Relaxed structures: amorphous Si83B17 oxynitride with 63% N

A learned potential made each cell by melting and quenching, and DFT then relaxed it at 0 K.

A cell of the glass, with its volume free (B7N37O21Si33), relaxed in r2SCAN+rVV10:
98
Lattice="10.2742 0 0 0 10.2742 0 0 0 10.2742" pbc="T T T"
N 5.254 1.783 0.049
N 5.519 4.675 0.038
N 0.903 9.696 0.155
N 6.997 7.182 0.311
Si 3.768 2.509 0.644
Si 5.866 8.483 0.55
O 7.506 3.183 0.707
Si 9.065 3.611 0.685
Si 8.744 6.983 0.659
N 2.625 1.213 0.852
Si 3.266 7.272 1.202
O 6.651 9.717 1.167
N 9.102 5.351 1.258
O 4.628 8.096 1.531
N 9.098 8.469 1.462
N 1.653 7.63 1.657
Si 0.48 8.93 1.848
O 8.54 0.954 1.902
Si 8.029 9.715 1.991
N 9.907 3.142 2.132
N 3.906 3.356 2.132
N 3.185 6.025 2.331
N 0.625 0.351 2.51
Si 2.218 0.788 2.479
B 1.781 6.401 2.453
Si 9.757 1.544 2.821
Si 9.8 4.787 2.766
Si 4.17 4.853 2.985
O 0.857 5.641 3.069
B 3.111 3.075 3.329
O 5.685 5.342 3.386
N 2.938 9.787 3.378
O 2.255 2.063 3.501
O 0.31 8.497 3.519
O 7.682 9.534 3.559
O 5.199 1.297 3.666
O 7.052 2.75 4.022
B 6.756 8.675 4.047
O 5.45 9.014 4.05
Si 4.403 10.207 4.136
N 3.336 4.103 4.309
N 9.013 4.641 4.279
Si 1.558 9.108 4.324
B 5.918 2.146 4.482
N 9.449 1.665 4.567
N 7.192 7.416 4.611
Si 8.472 3.078 4.76
Si 5.974 6.19 4.751
O 4.548 6.915 5.069
N 1.995 7.818 5.354
O 0.898 4.471 5.58
O 4.003 0.286 5.669
N 1.105 10.115 5.701
Si 2.475 4.22 5.787
Si 9.806 0.52 5.896
N 5.537 2.456 5.855
Si 9.666 5.045 5.902
Si 3.287 7.025 6.041
Si 8.082 7.866 6.042
N 6.185 5.304 6.232
N 8.494 9.547 6.291
N 8.274 3.631 6.412
Si 4.118 1.673 6.496
N 9.246 6.67 6.49
O 3.011 5.525 6.641
N 2.795 2.809 6.7
Si 6.473 3.645 6.697
Si 1.799 8.868 6.739
B 6.161 6.364 7.218
O 6.851 7.557 7.167
N 3.326 8.176 7.352
N 9.466 1.263 7.475
O 10.014 4.774 7.711
Si 8.19 0.093 7.814
O 0.736 8.755 7.908
N 3.982 1.196 8.12
O 6.656 0.479 8.195
Si 8.463 3.766 8.192
Si 9.328 6.234 8.192
N 6.741 3.202 8.322
Si 2.686 2.379 8.374
N 5.257 6.31 8.387
B 10.19 1.889 8.625
Si 4.186 7.766 8.723
N 7.951 5.373 8.789
N 1.31 1.524 8.977
Si 5.243 0.53 9.056
O 8.747 9.577 9.11
Si 10.215 8.86 9.307
N 9.447 2.915 9.367
N 5.01 9.09 9.447
N 3.219 3.607 9.521
Si 4.073 5.127 9.483
N 9.758 7.202 9.505
Si 6.545 5.874 9.623
N 3.402 6.685 9.867
Si 6.256 3.117 9.973
B 1.586 0.672 10.168

A cell of the glass, with its volume free (B7N37O23Si34), relaxed in r2SCAN+rVV10:
101
Lattice="10.5891 0 0 0 10.5891 0 0 0 10.5891" pbc="T T T"
Si 2.261 0.42 0.008
N 0.942 1.613 0.02
O 1.035 4.383 0.002
Si 5.664 0.32 0.083
Si 10.077 4.682 0.324
N 8.785 7.684 0.406
O 0.724 8.129 0.409
N 6.206 7.494 0.494
N 4.496 3.468 0.567
B 4.246 4.884 0.561
O 9.473 3.191 0.743
O 8.864 0.621 0.832
B 7.54 7.11 0.899
Si 10.127 1.685 1.047
Si 10.237 7.402 1.42
O 10.176 5.775 1.454
O 3.741 8.279 1.547
N 6.566 10.403 1.554
N 2.19 10.472 1.627
Si 4.982 7.221 1.678
B 8.035 10.506 1.716
N 4.451 5.638 1.794
O 7.633 6.115 1.853
Si 4.922 2.904 2.144
O 4.759 1.324 2.39
O 6.489 3.079 2.577
Si 3.081 9.343 2.58
N 0.074 1.43 2.678
O 8.628 9.959 2.858
Si 5.694 0.137 3.042
N 1.996 5.478 3.035
Si 1.424 0.439 3.081
O 5.759 7.471 3.093
N 10.537 7.634 3.1
Si 3.577 5.148 3.234
O 3.949 3.553 3.251
Si 7.06 6.506 3.298
O 1.847 9.445 3.722
N 4.319 9.843 3.672
N 8.793 3.392 3.873
B 9.498 7.046 3.927
Si 7.125 3.505 3.997
Si 0.987 6.332 3.954
Si 9.886 2.112 4.053
N 8.139 7.517 4.107
N 6.749 5.151 4.238
N 6.817 0.407 4.34
N 2.219 1.188 4.427
N 10.007 5.85 4.529
Si 8.366 10.253 4.47
N 4.147 5.722 4.828
Si 3.524 0.135 4.945
O 9.427 0.8 4.938
N 0.283 3.089 5.043
Si 9.652 4.319 5.112
O 4.703 1.293 5.39
Si 5.72 5.781 5.423
B 7.689 7.904 5.41
B 6.371 1.266 5.505
N 6.736 2.734 5.53
O 1.663 6.475 5.506
Si 1.712 2.417 5.556
Si 2.864 5.436 5.936
N 6.489 7.343 5.947
N 8.648 9.025 5.882
N 2.662 3.727 6.159
N 8.834 4.398 6.632
O 0.689 9.75 6.704
N 3.507 10.183 6.67
O 6.417 0.532 6.795
Si 7.171 3.771 6.841
Si 4.822 0.754 7.03
N 6.091 5.116 7.013
Si 9.93 8.94 6.995
N 1.824 1.59 7.097
O 3.301 5.773 7.44
Si 1.973 10.52 7.473
Si 3.002 2.79 7.561
Si 6.327 6.765 7.557
N 4.564 2.136 7.965
Si 9.256 4.098 8.265
N 7.72 3.207 8.431
O 10.577 3.201 8.546
N 5.013 7.441 8.473
N 10.178 8.115 8.479
N 7.481 7.439 8.624
Si 3.6 6.553 8.789
O 2.245 7.37 9.081
N 2.76 3.116 9.181
N 1.779 10.011 9.17
B 7.064 2.444 9.322
Si 8.976 7.111 9.352
Si 1.111 8.436 9.44
N 9.333 5.382 9.455
Si 6.144 8.155 9.523
O 6.016 9.759 9.56
Si 1.19 3.051 9.696
Si 4.284 2.387 9.759
O 3.946 5.572 10.009
N 6.241 1.804 10.093
N 3.961 0.786 10.391

A cell of the glass, with its volume free (B7N37O21Si33), relaxed in r2SCAN+rVV10:
98
Lattice="10.3035 0 0 0 10.3035 0 0 0 10.3035" pbc="T T T"
Si 9.807 4.992 0.02
N 8.828 0.856 0.172
N 3.054 5.644 0.352
O 6.514 6.728 0.375
O 3.192 3.003 0.513
O 6.497 1.594 0.662
N 4.349 8.376 0.952
Si 9.525 2.181 1.06
O 6.818 9.306 1.33
N 0.857 1.831 1.354
Si 5.978 7.908 1.413
N 2.264 9.708 1.408
O 9.968 5.34 1.543
B 3.72 9.548 1.579
Si 6.191 0.454 1.792
O 4.918 5 1.834
Si 2.277 2.693 1.872
N 4.541 0.31 2.122
Si 3.287 5.495 2.095
Si 1.316 0.473 2.381
N 9.015 2.842 2.581
O 7.696 5.162 2.704
N 2.358 4.138 2.771
Si 9.205 4.553 2.789
Si 6.086 5.475 2.841
N 2.967 6.914 2.825
N 6.165 7.182 2.948
N 2.444 1.497 3.182
O 6.795 0.772 3.283
N 0.136 10.226 3.54
Si 3.982 1.003 3.653
B 8.27 2.534 3.842
O 7.059 3.114 3.897
N 10.29 4.852 4.106
N 8.826 7.407 4.144
O 5.392 4.898 4.2
O 4.668 2.369 4.288
Si 7.093 7.529 4.34
Si 1.654 4.316 4.355
Si 2.646 7.12 4.415
Si 10.019 8.713 4.367
Si 6.238 0.107 4.695
N 0.943 7.562 4.728
O 7.01 9.054 4.714
N 4.518 10.074 4.703
Si 5.773 3.456 4.79
Si 9.948 6.347 4.902
O 2.49 5.582 5.022
Si 9.973 0.787 5.064
N 8.808 2.068 5.112
N 4.009 7.567 5.474
N 6.442 6.669 5.726
B 4.351 8.98 5.739
N 9.452 9.628 5.711
N 1.975 3.59 5.934
B 4.957 6.446 5.949
O 0.872 1.252 6.017
N 6.658 0.911 6.126
N 6.409 3.513 6.403
N 9.177 5.866 6.408
Si 7.627 2.252 6.5
N 4.425 5.24 6.668
Si 2.736 4.952 6.789
Si 7.664 6.566 6.909
Si 1.219 2.496 6.987
N 4.735 9.45 7.016
Si 5.526 0.656 7.343
Si 9.251 9.044 7.259
N 1.486 5.969 7.363
O 7.976 8.087 7.383
Si 10.265 5.151 7.525
Si 5.106 3.793 7.575
N 10.166 3.423 7.679
O 0.297 8.311 7.72
N 4.522 2.02 7.783
O 2.057 1.756 8.169
N 7.974 2.237 8.266
O 2.912 4.117 8.335
O 7.136 5.859 8.262
B 3.332 1.296 8.395
O 9.005 10.188 8.369
Si 1.041 7.147 8.521
B 9.133 2.982 8.661
Si 4.814 9.142 8.707
N 6.203 10.294 8.823
N 4.712 7.374 8.93
N 10.068 6.008 9.091
N 3.426 10.281 9.123
N 5.242 4.477 9.232
Si 5.888 6.105 9.273
B 9.662 0.177 9.539
Si 7.301 1.084 9.583
N 2.055 7.93 9.613
O 0.653 10.222 9.657
Si 3.611 4.257 9.814
Si 2.077 9.619 9.987
N 9.345 3.419 10.083
Si 3.488 7.237 10.208

A cell of the glass, with its volume free (B6N36O21Si33), relaxed in r2SCAN+rVV10:
96
Lattice="10.3856 0 0 0 10.3856 0 0 0 10.3856" pbc="T T T"
Si 3.695 7.955 0.047
Si 3.893 0.335 0.059
N 0.298 9.579 0.224
O 2.682 1.355 0.349
Si 2.957 3.006 0.323
B 1.139 8.442 0.545
N 8.112 8.205 0.568
N 4.674 3.065 0.777
N 1.96 3.915 1.272
N 2.414 8.307 1.271
N 9.16 2.131 1.388
Si 7.733 3.142 1.596
N 4.495 10.337 1.679
O 8.226 4.71 1.766
B 5.645 9.674 2.047
Si 8.189 8.587 2.342
Si 9.71 1.034 2.542
Si 4.726 3.052 2.499
N 6.662 9.17 2.615
O 0.947 1.165 2.674
O 4.129 7.147 2.728
N 6.468 2.761 2.796
Si 2.207 4.45 2.788
Si 2.604 7.617 2.758
B 3.956 0.487 2.946
O 6.233 5.888 2.93
N 3.569 1.85 3.14
N 3.942 4.468 3.125
Si 7.799 5.575 3.072
O 1.693 6.141 3.149
N 9.347 9.739 3.067
N 8.525 7.145 3.294
Si 4.772 5.89 3.549
Si 1.908 1.885 3.771
N 8.741 1.571 3.88
O 3.892 10.002 4.005
N 1.391 3.507 4.096
Si 7.52 2.721 4.196
N 2.086 8.268 4.245
N 7.951 4.401 4.338
Si 8.958 0.076 4.749
Si 1.392 6.83 4.8
Si 8.795 7.61 4.94
Si 2.648 9.72 5.016
N 1.73 0.802 5.153
N 4.544 6.072 5.223
O 10.326 7.198 5.287
O 7.032 2.162 5.643
Si 0.919 4.11 5.673
N 1.99 5.516 5.686
N 8.352 9.1 5.656
B 3.396 5.219 5.762
Si 8.229 5.011 5.892
O 7.955 6.605 5.872
O 9.799 4.641 6.103
N 9.528 0.989 6.261
O 2.983 9.287 6.507
Si 0.835 1.255 6.586
N 4.032 4.248 6.606
Si 5.322 5.438 6.63
Si 8.035 1.605 6.866
N 1.156 2.94 6.91
N 6.86 4.721 6.888
O 4.369 1.454 7.21
N 7.152 0.32 7.526
Si 8.044 9.18 7.508
O 5.079 9.256 7.637
O 8.031 2.916 7.845
Si 4.062 3.025 7.784
B 6.814 3.654 7.801
O 4.99 6.563 7.751
Si 5.473 0.429 7.945
N 1.288 0.294 7.982
O 1.679 7.832 8.019
Si 2.372 9.319 8.008
O 1.129 5.283 8.402
Si 5.538 7.905 8.396
N 9.468 9.012 8.436
N 5.61 3.323 8.5
Si 1.216 3.657 8.513
N 7.197 8.035 8.544
N 2.819 3.245 8.988
Si 1.569 6.632 9.134
Si 0.018 10.314 9.07
O 9.282 1.066 9.226
O 10.324 3.312 9.473
N 3.255 9.382 9.502
N 5.301 0.879 9.614
O 3.082 6.586 9.781
Si 5.806 2.519 9.988
Si 9.549 8.288 10.002
Si 9.091 2.417 10.066
B 6.948 8.073 10.056
N 5.437 7.92 10.173
N 7.413 2.909 10.34
N 0.491 7.22 10.343

A cell of the glass, with its volume free (B7N37O21Si33), relaxed in r2SCAN+rVV10:
98
Lattice="10.5588 0 0 0 10.5588 0 0 0 10.5588" pbc="T T T"
N 10.098 2.295 0.203
N 3.896 3.886 0.154
N 9.431 9.813 0.155
B 7.819 5.141 0.326
Si 10.487 0.635 0.367
Si 2.867 5.298 0.492
N 1.218 4.696 0.559
O 7.493 2.403 0.831
Si 6.362 7.165 0.839
Si 6.474 1.119 0.905
N 9.103 4.627 0.908
O 1.02 8.61 0.91
Si 10.45 5.719 1.023
O 7.652 8.051 1.086
N 6.799 5.573 1.211
Si 8.973 2.954 1.362
O 5.027 1.57 1.502
Si 8.416 9.378 1.5
Si 4.383 3.068 1.63
N 4.884 7.71 1.565
O 7.31 0.003 1.739
N 0.448 0.488 2.013
N 3.243 5.64 2.118
Si 0.54 9.346 2.312
O 5.494 3.77 2.508
O 0.189 6.378 2.469
O 3.04 3.188 2.569
Si 4.288 6.789 2.843
N 9.454 8.916 2.824
B 2.786 4.505 2.929
Si 6.498 4.975 2.876
N 9.436 2.579 2.962
O 1.707 9.263 3.426
Si 10.489 1.297 3.469
O 5.572 6.14 3.555
N 7.633 4.535 3.907
N 2.011 4.835 4.046
Si 0.636 5.902 3.954
O 3.594 7.584 4.057
Si 8.898 3.652 4.319
Si 9.002 9.243 4.491
N 9.87 0.145 4.645
N 1.005 2.064 4.574
Si 2.284 8.306 4.577
O 7.411 9.659 4.594
N 10.218 4.729 4.709
O 1.036 7.261 4.79
Si 1.049 3.737 4.906
N 8.795 2.514 5.669
N 9.228 8.178 5.919
O 2.738 9.093 5.936
N 5.876 1.228 6.042
Si 6.769 10.237 6
Si 9.503 0.944 6.122
O 3.072 1.413 6.112
Si 1.513 1.795 6.223
N 5.718 8.927 6.413
Si 7.348 2.139 6.523
N 1.37 3.498 6.548
B 8.355 7.229 6.731
N 8.045 0.483 6.919
Si 4.071 9.022 6.921
Si 4.44 1.331 6.955
N 6.948 6.75 7.021
B 5.744 7.573 6.966
N 0.434 0.754 7.109
Si 0.033 7.692 7.178
N 6.855 3.581 7.344
N 1.422 6.588 7.433
N 4.282 7.4 7.491
Si 1.24 4.803 7.626
N 9.328 6.634 7.606
B 5.544 3.634 7.895
N 4.136 10.455 7.889
Si 6.906 5.289 8.02
N 4.523 2.651 8.066
Si 3.03 6.476 8.281
B 0.561 10.399 8.29
N 2.781 4.792 8.365
O 5.351 4.923 8.427
N 0.265 8.967 8.414
N 10.491 4.45 8.718
Si 9.459 5.795 9.039
Si 3.463 3.474 9.139
O 1.851 2.677 9.371
N 7.86 5.347 9.44
Si 4.451 0.047 9.548
N 1.047 0.374 9.612
B 2.092 1.308 9.689
O 5.773 7.487 9.886
O 5.955 0.474 10.02
O 3.382 1.204 10.044
N 3.102 6.707 10.035
Si 0.472 3.545 10.057
Si 10.525 8.513 10.157
O 3.807 9.307 10.209
N 10.102 6.84 10.286
Si 4.271 7.821 10.536

A cell of the glass, with its volume free (B7N37O23Si34), relaxed in r2SCAN+rVV10:
101
Lattice="10.6476 0 0 0 10.6476 0 0 0 10.6476" pbc="T T T"
N 3.443 6.594 0.046
N 2.996 9.542 0.096
N 0.441 0.407 0.201
Si 9.949 9.74 0.161
N 8.158 9.892 0.172
N 5.579 8.453 0.35
Si 3.878 8.152 0.742
N 2.849 1.66 0.797
N 7.51 3.974 0.905
N 9.073 6.258 0.95
Si 0.047 6.893 0.907
Si 2.007 0.128 0.951
N 5.715 1.806 1.002
N 10.162 2.934 1.118
Si 5.88 3.55 1.078
O 2.499 4.131 1.101
N 10.636 8.591 1.226
Si 6.931 9.191 1.241
Si 8.616 2.898 1.539
B 2.43 2.837 1.606
B 6.566 1.121 1.895
O 3.095 7.985 2.171
N 1.051 6.399 2.32
O 7.598 8.079 2.262
Si 8.287 6.637 2.413
N 6.638 10.42 2.429
N 7.752 1.83 2.476
O 5.155 4.126 2.522
N 1.525 10.5 2.585
B 2.392 6.897 2.669
O 9.471 10.379 2.684
Si 0.17 9.396 2.787
N 1.99 2.576 2.902
Si 8.105 0.333 3.275
N 7.119 5.704 3.365
B 0.229 5.844 3.406
N 9.478 6.097 3.54
Si 5.588 5.196 3.608
O 3.172 6.259 3.641
Si 1.503 1.096 3.725
Si 1.398 3.425 4.225
N 0.317 8.68 4.211
N 0.209 2.091 4.525
N 0.743 4.929 4.46
Si 8.364 5.243 4.527
O 8.565 3.628 4.609
N 8.25 0.672 4.97
O 2.515 0.864 5.023
O 4.968 5.514 5.048
Si 9.243 2.19 5.179
O 2.817 3.439 5.155
Si 3.652 6.556 5.187
B 10.583 8.842 5.509
O 7.993 6.022 5.915
N 3.936 8.117 5.888
Si 3.063 2.057 6.003
Si 0.826 5.576 6.049
O 10.425 6.75 5.96
N 9.065 8.79 6.01
N 2.315 6.33 6.209
O 6.442 9.274 6.174
Si 7.912 10.042 6.202
Si 8.986 7.182 6.542
O 4.451 1.422 6.639
N 0.994 9.044 6.577
Si 2.355 7.988 6.743
O 9.099 2.488 6.778
Si 5.146 8.682 6.999
O 10.567 0.506 7.176
N 2.164 2.539 7.368
B 0.87 10.191 7.421
N 0.4 4.822 7.571
N 8.012 0.134 7.799
B 4.467 0.72 7.848
Si 9.287 1.271 7.82
N 4.489 9.939 8.006
O 9.192 6.849 8.109
O 5.271 7.448 8.107
Si 1.63 3.879 8.254
N 1.862 10.579 8.41
N 2.583 7.963 8.451
Si 2.28 1.517 8.71
Si 10.143 5.737 8.787
O 7.289 8.426 8.797
N 2.651 4.944 9.049
Si 3.072 9.512 9.009
N 3.974 1.404 9.077
Si 8.236 9.648 9.097
O 9.866 9.336 9.2
O 9.419 1.815 9.33
Si 2.252 6.612 9.425
O 1.212 2.639 9.513
O 9.123 4.702 9.487
Si 6.167 7.461 9.515
N 0.588 6.479 9.947
N 6.635 6.019 10.098
Si 10.557 1.986 10.489
N 4.712 3.72 10.53
Si 4.333 1.987 10.623
Si 3.443 4.835 10.586
Si 8.028 5.321 10.553
